Orthorhombic CsHgZnSe2 from first principles

CsHgZnSe2 was modelled from CsAuZnSe2 (Cmme; itself a constructed crystal) by replacing Au by Hg.

Our DFT code relaxed the cell in r2SCAN, with our DFT code's soft PAW datasets, plane waves to 500 eV, Gaussian smearing of 0.1 eV. A copy was also relaxed with the hybrid HSE06 (our DFT code), PBEsol (our DFT code) and the machine-learned potential MACE-MPA-0.

Computing times, on virtual CPUs of a shared AMD EPYC server
Method | k-points | One run
r2SCAN (our DFT code) | 6×6×5 | 2.3 min on 1 CPU
r2SCAN (VASP) | 6×6×5 | not given
PBEsol (our DFT code) | 6×6×5 | 87 s on 1 CPU
r2SCAN+D4 (our DFT code) | 6×6×5 | 92 s on 1 CPU
HSE06 (our DFT code) | 6×6×5 | 2.2 min on 12 CPUs
MACE-MPA-0 | n/a | under 1 s on 1 CPU
One run is the wall time to compute the 10-atom cell from scratch, at fixed geometry with those k-points, plus any analysis of its bands, orbitals and charges, which differs between methods.

A machine-learned potential finds that this structure, once disturbed, distorts and gains at least 62 meV per atom. HSE06 tends to make a metal's bands too wide and its moments too large, so a GGA is often nearer to measurement. The density of states is a broadened average over interpolated bands, and can be 20% or more from the value at the Fermi level itself.

{"space_group": "Cmme (No. 67)", "abc_angstrom": [6.013, 14.37, 7.582], "angles": [90, 90, 90], "sites": [["Zn", "4a", 0.25, 0, 0], ["Se", "8m", 0, 0.1008, 0.1772], ["Cs", "4g", 0, 0.75, 0.2306], ["Hg", "4d", 0, 0, 0.5]]}

Property | r2SCAN | HSE06 | PBEsol | MACE-MPA-0
Formation energy (eV/atom) | −0.718 | −0.676 | −0.580 | −0.633
Volume per atom (Å³) | 32.75 | 33.81 | 31.15 | 35.11
Density of states at E_F (states/eV per atom) | 0.64 | 0.56 | 0.62 | n/a
Highest phonon at Γ (cm⁻¹) | n/a | n/a | 213 | 190

It has no band gap in r2SCAN, and the states at the Fermi level are mainly Se p and Hg s. It has none in HSE06 either.

At 0 K, PBEsol finds it unstable, with imaginary vibration at the zone centre (down to 109i cm⁻¹).